Relaxed surfaces of ZnSi2LiCu3S7 (Cc)

Miller indices refer to the conventional cell with roughly a = 16.6 Å, b = 6.4 Å, c = 9.7 Å, beta = 92.8°. A slab's termination, or an adsorbate's site, needn't be the most stable one. Unless it was free, the lattice is the bulk crystal's, which may come from another functional.

A (010) slab with H added as an adsorbate (18 Cu, 1 H, 6 Li, 42 S, 12 Si and 6 Zn atoms, net moment 1 μB), relaxed in HSE06+D4 with the first 42 atoms held:
85
Lattice="9.682 0 0 0.7737 16.2734 0 0 0 25.8854" pbc="T T F"
Li 9.07 11.462 5.946
S 8.056 13.441 5.86
S 8.019 1.917 7.338
S 5.977 15.303 7.72
Si 7.534 13.848 7.782
S 4.094 6.447 7.937
S 7.077 8.861 7.948
S 1.522 4.039 7.987
S 9.905 10.864 8.039
Cu 6.162 0.999 8.08
Zn 9.057 0.25 8.199
Cu 8.328 7.137 8.532
Cu 5.321 4.729 8.612
Cu 1.729 9.33 8.631
Si 2.665 2.459 8.797
S 0.862 7.311 8.79
S 1.81 0.559 8.868
S 4.725 2.614 8.886
Li 8.93 3.309 8.955
Si 2.401 5.802 9.031
Si 8.038 10.449 9.001
S 9.286 14.495 9.015
S 3.749 10.054 9.131
S 6.737 12.192 9.055
S 7.475 5.174 9.152
Zn 5.149 8.18 9.172
Cu 4.374 15.508 9.176
Cu 0.785 12.651 9.268
S 2.731 5.265 11.034
Zn 0.407 8.132 10.989
S 8.539 9.894 11.019
Si 7.277 5.809 11.15
S 1.988 12.242 11.086
S 6.776 0.715 11.198
Cu 1.436 1.142 11.191
S 9.568 2.8 11.23
Li 4.333 3.539 11.152
Si 3.329 10.458 11.173
Cu 6.03 12.804 11.248
S 4.577 14.55 11.154
Cu 8.912 15.137 11.206
S 5.796 7.359 11.318
Cu 3.649 7.035 12.139
S 1.343 15.5 12.072
Si 7.809 2.255 12.225
S 6.478 4.072 12.237
Cu 0.871 4.595 12.218
S 9.076 6.353 12.153
S 2.292 8.887 12.191
Cu 6.644 9.31 12.172
S 5.053 10.955 12.23
Li 9.518 11.662 12.192
Si 2.809 13.955 12.196
S 7.957 13.388 12.328
Zn 4.888 0.007 12.388
S 3.318 1.791 12.367
Cu 5.304 4.449 14.084
Cu 8.925 7.395 14.126
Zn 9.606 0.026 14.213
S 3.07 13.324 14.182
S 8.239 1.932 14.256
S 4.183 6.347 14.285
Si 7.628 13.899 14.324
Si 2.831 2.328 14.379
S 1.561 4.103 14.386
S 7.175 8.808 14.408
S 9.868 10.854 14.37
Li 4.52 11.458 14.48
S 6.118 15.434 14.549
Cu 1.864 9.263 14.708
Cu 6.221 1.18 14.793
Cu 0.926 12.916 14.76
Cu 3.891 15.303 14.852
Zn 5.01 8.333 15.058
S 1.845 0.764 15.418
S 4.673 2.716 15.368
Si 8.052 10.521 15.38
S 6.731 12.23 15.409
S 9.299 14.589 15.427
Si 2.475 5.79 15.521
S 0.995 7.35 15.479
S 3.614 9.775 15.92
H 8.267 10.166 16.798
Li 3.787 3.397 17.389
S 2.915 5.434 17.468

A (010) slab (18 Cu, 6 Li, 42 S, 12 Si and 6 Zn atoms), relaxed in HSE06+D4 with the first 42 atoms held:
84
Lattice="9.682 0 0 0.7737 16.2734 0 0 0 25.8854" pbc="T T F"
Li 9.07 11.462 5.946
S 8.056 13.441 5.86
S 8.019 1.917 7.338
S 5.977 15.303 7.72
Si 7.534 13.848 7.782
S 4.094 6.447 7.937
S 7.077 8.861 7.948
S 1.522 4.039 7.987
S 9.905 10.864 8.039
Cu 6.162 0.999 8.08
Zn 9.057 0.25 8.199
Cu 8.328 7.137 8.532
Cu 5.321 4.729 8.612
Cu 1.729 9.33 8.631
Si 2.665 2.459 8.797
S 0.862 7.311 8.79
S 1.81 0.559 8.868
S 4.725 2.614 8.886
Li 8.93 3.309 8.955
Si 2.401 5.802 9.031
Si 8.038 10.449 9.001
S 9.286 14.495 9.015
S 3.749 10.054 9.131
S 6.737 12.192 9.055
S 7.475 5.174 9.152
Zn 5.149 8.18 9.172
Cu 4.374 15.508 9.176
Cu 0.785 12.651 9.268
S 2.731 5.265 11.034
Zn 0.407 8.132 10.989
S 8.539 9.894 11.019
Si 7.277 5.809 11.15
S 1.988 12.242 11.086
S 6.776 0.715 11.198
Cu 1.436 1.142 11.191
S 9.568 2.8 11.23
Li 4.333 3.539 11.152
Si 3.329 10.458 11.173
Cu 6.03 12.804 11.248
S 4.577 14.55 11.154
Cu 8.912 15.137 11.206
S 5.796 7.359 11.318
S 9.076 6.353 12.137
Cu 3.618 7.066 12.143
S 1.337 15.506 12.066
Si 7.808 2.261 12.229
Cu 0.874 4.593 12.219
S 2.273 8.92 12.186
Cu 6.679 9.287 12.247
S 5.067 10.953 12.223
Li 9.625 11.625 12.195
Si 2.801 13.961 12.189
S 6.473 4.085 12.259
S 7.99 13.344 12.315
Zn 4.881 0.016 12.374
S 3.317 1.783 12.357
Cu 5.264 4.52 14.09
Cu 8.832 7.32 14.115
Zn 9.625 0.03 14.215
S 3.025 13.318 14.172
S 8.235 1.916 14.259
S 4.061 6.374 14.319
Si 7.651 13.921 14.29
Si 2.828 2.31 14.373
S 1.526 4.039 14.381
Li 4.433 11.466 14.434
S 7.059 8.699 14.529
S 9.93 10.73 14.455
S 6.12 15.417 14.533
Si 7.91 10.574 14.677
Cu 0.876 12.855 14.736
Cu 6.21 1.172 14.782
Cu 3.894 15.266 14.846
Zn 4.602 8.391 15.188
S 4.679 2.724 15.333
S 6.741 12.178 15.338
S 1.867 0.733 15.42
Cu 1.793 9.102 15.361
S 9.307 14.571 15.417
Si 2.345 5.74 15.562
S 0.768 7.149 15.59
S 3.63 10.091 16.068
Li 3.863 3.391 17.386
S 2.916 5.382 17.479
